Relaxed structures: Ge/Hg0.125Zn0.875S0.3125Se0.6875 on GaAs(110)

Each layer is strained to the substrate's lattice, and an alloy is one quasirandom cell.

Bulk Hg0.125Zn0.875S0.3125Se0.6875, strained in its (110) plane (2 Hg, 5 S, 11 Se and 14 Zn atoms), relaxed in r2SCAN+rVV10:
32
Lattice="7.9917 0 0 0 11.302 0 0 0 7.9256" pbc="T T T"
Zn 3.953 0.033 0.956
Zn 0.035 0.09 1.001
Se 1.977 4.224 0.984
S 6.014 4.183 0.998
Zn 4.076 5.531 1.017
Zn 7.91 5.538 1.001
Se 6.001 9.956 0.981
S 1.985 10.068 1.098
Se 4.004 1.554 2.844
Zn 6.079 2.829 2.899
Se 0.005 7.038 2.928
Se 3.986 7.069 2.943
Zn 1.977 8.52 2.868
Zn 6.008 8.469 2.936
S 7.973 1.445 2.954
Zn 1.906 2.798 2.958
Se 1.866 9.945 4.843
Zn 7.965 0.169 4.95
Zn 4.009 5.593 4.914
Zn 7.977 5.598 4.917
Hg 4.045 0.091 5.011
Se 1.989 4.185 4.966
Se 6.001 4.151 4.955
Se 6.14 9.834 4.959
Se 4.115 6.945 6.948
Se 7.877 6.923 6.949
S 7.985 1.429 6.958
Zn 1.974 2.746 6.962
Zn 6.016 2.782 7.026
Hg 1.987 8.484 7.027
Zn 6.018 8.471 6.967
S 3.999 1.538 7.091

A superlattice of the two layers (64 Ge, 4 Hg, 10 S, 22 Se and 28 Zn atoms), relaxed in r2SCAN:
128
Lattice="7.9917 0 0 0 11.302 0 0 0 31.8386" pbc="T T T"
Ge 5.988 9.957 0.899
Ge 7.937 0.135 1.046
Ge 6.009 4.241 0.981
Ge 1.993 4.272 0.953
Ge 4.059 0.152 1.113
Ge 4.015 5.648 1.075
Ge 7.983 5.655 1.117
Ge 2.008 10.152 1.134
Ge 7.979 1.626 3.009
Ge 2.002 3.017 3.036
Ge 4.005 7.25 2.956
Ge 7.985 7.263 2.977
Ge 5.992 8.689 2.995
Ge 4.013 1.626 3.061
Ge 5.994 3.035 3.085
Ge 2.002 8.667 3.061
Ge 0 0.16 4.987
Ge 3.993 0.161 5.018
Ge 1.995 4.428 5.024
Ge 0.004 5.853 4.994
Ge 3.989 5.85 4.986
Ge 5.99 10.055 5.021
Ge 5.994 4.45 5.056
Ge 1.997 10.05 5.068
Ge 3.991 1.598 6.998
Ge 7.987 1.592 6.985
Ge 1.992 3.01 7.015
Ge 5.99 3.011 7.033
Ge 3.989 7.246 7.001
Ge 7.989 7.247 7.005
Ge 5.99 8.653 7.021
Ge 1.992 8.656 7.066
Ge 3.991 0.184 8.991
Ge 7.983 0.185 8.996
Ge 1.988 4.414 9.014
Ge 5.988 4.412 9.039
Ge 3.989 5.823 8.994
Ge 7.984 5.825 8.992
Ge 5.987 10.071 9.014
Ge 1.991 10.078 9.05
Ge 3.988 1.592 10.979
Ge 7.983 1.586 11.002
Ge 1.989 3 11.01
Ge 5.986 3 11.042
Ge 3.989 7.234 10.991
Ge 7.983 7.234 10.985
Ge 1.989 8.647 11.042
Ge 5.987 8.647 11.008
Ge 3.992 0.191 12.966
Ge 7.982 0.184 13.006
Ge 1.992 4.427 13
Ge 5.986 4.423 13.045
Ge 3.987 5.843 12.999
Ge 7.986 5.839 12.985
Ge 1.995 10.076 13.038
Ge 5.984 10.078 12.998
Ge 1.994 2.858 14.883
Ge 5.987 8.524 14.894
Ge 3.983 1.45 15.044
Ge 5.991 2.864 14.959
Ge 1.991 8.53 14.956
Ge 0.006 1.456 15.091
Ge 3.999 7.117 15.081
Ge 7.977 7.127 15.051
Zn 4.074 5.569 16.918
Zn 7.911 5.572 16.865
Zn 3.913 11.184 16.857
S 6.008 4.131 16.967
Se 1.981 4.165 16.977
S 1.98 9.772 16.98
Se 6.001 9.805 17.019
Zn 0.071 11.268 16.985
Se 3.998 1.372 18.789
Zn 6.077 2.654 18.831
Zn 1.976 8.293 18.841
Zn 1.91 2.621 18.911
S 7.979 1.276 18.968
Se 0.005 6.837 18.966
Se 3.992 6.888 18.998
Zn 6.016 8.255 18.953
Se 1.875 9.802 20.751
Se 1.993 3.995 20.932
Se 6 3.951 20.912
Zn 4.014 5.389 20.932
Zn 7.975 5.392 20.937
Se 6.142 9.678 20.934
Zn 7.966 0.008 20.951
Hg 4.053 11.25 20.991
S -0.001 1.256 22.947
Zn 1.976 2.57 22.936
Se 4.124 6.771 22.934
Se 7.883 6.751 22.938
Hg 1.999 8.312 22.913
Zn 6.023 8.297 22.932
Zn 6.019 2.6 22.99
S 4 1.366 23.08
S 6.016 4.013 24.87
Se 1.982 4.057 24.872
Zn 4.08 5.36 24.928
Zn 7.914 5.368 24.922
Se 6.004 9.781 24.865
S 1.992 9.879 24.935
Zn 0.044 11.201 24.896
Zn 3.954 11.158 24.868
Zn 1.984 8.34 26.705
S 7.976 1.275 26.826
Se 4.009 1.363 26.765
Zn 1.915 2.611 26.826
Zn 6.077 2.647 26.752
Se 0.01 6.863 26.841
Se 3.994 6.897 26.843
Zn 6.016 8.295 26.811
Se 1.85 9.745 28.67
Se 1.998 3.998 28.831
Se 6.011 3.98 28.792
Zn 0 5.405 28.828
Zn 4.013 5.392 28.798
Se 6.143 9.668 28.82
Zn 7.977 11.279 28.799
Hg 4.013 11.171 28.941
S 0.004 1.315 30.81
Se 7.929 6.845 30.817
Se 4.084 6.863 30.771
Zn 6.036 2.741 30.937
Zn 6.021 8.397 30.905
S 4.002 1.43 30.997
Zn 1.966 2.733 30.952
Hg 2.005 8.579 31.077
